Relaxed structures: Fm-3m PbF2(111) on P63mc CdSe(10-10)

2 cells of PbF2(111) on 1 of CdSe(10-10), with [10-1] along [1-210]; the film is strained by +3.9% and −2.4% in the plane and −0.6% along its normal. The learned potential PET-MAD placed the film on the substrate, for up to three pairs of terminations. DFT then relaxed up to 6 Å on each side of the interface, with the rest of the substrate held and the rest of the film rigid, and the same atoms of each slab alone.

The interface (12 Cd, 24 F, 12 Pb and 12 Se atoms), relaxed in r2SCAN+rVV10:
60
Lattice="4.3285 0 0 0 7.0487 0 0 0 53.76" pbc="T T F"
Se 2.163 4.154 6.597
Cd 2.167 6.536 7.434
Cd 0 3.524 7.945
Se 0.001 0.805 8.064
Se 4.328 4.354 10.499
Cd 0.001 7.003 10.584
Se 2.164 0.87 11.777
Cd 2.164 3.523 11.777
Se 2.164 4.394 14.275
Cd 2.164 7.047 14.275
Se 0 0.87 15.525
Cd 0 3.523 15.525
Se 0 4.394 18.024
Cd 0 7.047 18.024
Se 2.164 0.87 19.274
Cd 2.164 3.523 19.274
Se 2.164 4.394 21.773
Cd 2.164 7.047 21.773
Se 0 0.861 23.032
Cd 0 3.509 22.991
Se 0.004 4.418 25.481
Cd 0.003 0.057 25.561
Cd 2.168 3.329 26.455
Se 2.167 0.765 26.894
F 2.172 4.006 28.572
Pb 0.008 2.635 29.629
Pb 2.169 6.238 29.69
F 0.007 0.288 29.875
F 2.172 1.846 30.479
F 0.012 4.843 30.531
F 0.008 2.6 32.055
F 2.175 6.18 32.12
Pb 2.173 1.514 32.959
Pb 0.009 5.023 32.97
F 0.009 0.349 33.81
F 2.173 3.873 33.81
F 2.175 1.464 35.515
F 0.011 4.989 35.515
Pb 0.01 0.321 36.358
Pb 2.174 3.846 36.358
F 0.009 2.698 37.192
F 2.173 6.223 37.192
F 0.011 0.29 38.897
F 2.175 3.814 38.897
Pb 0.01 2.671 39.74
Pb 2.174 6.195 39.74
F 2.173 1.524 40.574
F 0.009 5.048 40.574
F 0.011 2.639 42.279
F 2.175 6.164 42.279
Pb 2.169 1.496 43.142
Pb 0.004 5.021 43.142
F 0.008 0.351 44.063
F 2.172 3.875 44.063
F 2.179 1.442 45.583
F 0.014 4.967 45.583
Pb 0.002 0.294 46.504
Pb 2.166 3.818 46.504
F 0.014 2.654 47.127
F 2.178 6.179 47.127

The strained slab of Fm-3m PbF2(111) alone (24 F and 12 Pb atoms), relaxed in r2SCAN+rVV10:
36
Lattice="4.3285 0 0 0 7.0487 0 0 0 32" pbc="T T F"
F 0.012 0.344 6.963
F 2.177 3.867 6.965
Pb 0.006 2.706 7.578
Pb 2.171 6.23 7.575
F 2.178 1.556 8.478
F 0.014 5.081 8.477
F 0.012 2.647 9.996
F 2.177 6.171 9.994
Pb 2.176 1.508 10.915
Pb 0.012 5.032 10.915
F 0.012 0.362 11.762
F 2.177 3.887 11.762
F 2.178 1.478 13.467
F 0.014 5.002 13.467
Pb 0.013 0.335 14.309
Pb 2.178 3.859 14.309
F 0.012 2.712 15.144
F 2.177 6.236 15.144
F 0.014 0.303 16.849
F 2.178 3.828 16.849
Pb 0.013 2.684 17.692
Pb 2.178 6.209 17.692
F 2.177 1.537 18.526
F 0.012 5.061 18.526
F 0.014 2.653 20.231
F 2.178 6.177 20.231
Pb 2.172 1.51 21.094
Pb 0.008 5.034 21.094
F 0.011 0.364 22.015
F 2.176 3.889 22.015
F 2.182 1.456 23.535
F 0.018 4.98 23.535
Pb 0.005 0.308 24.456
Pb 2.17 3.832 24.456
F 0.017 2.668 25.079
F 2.181 6.192 25.079
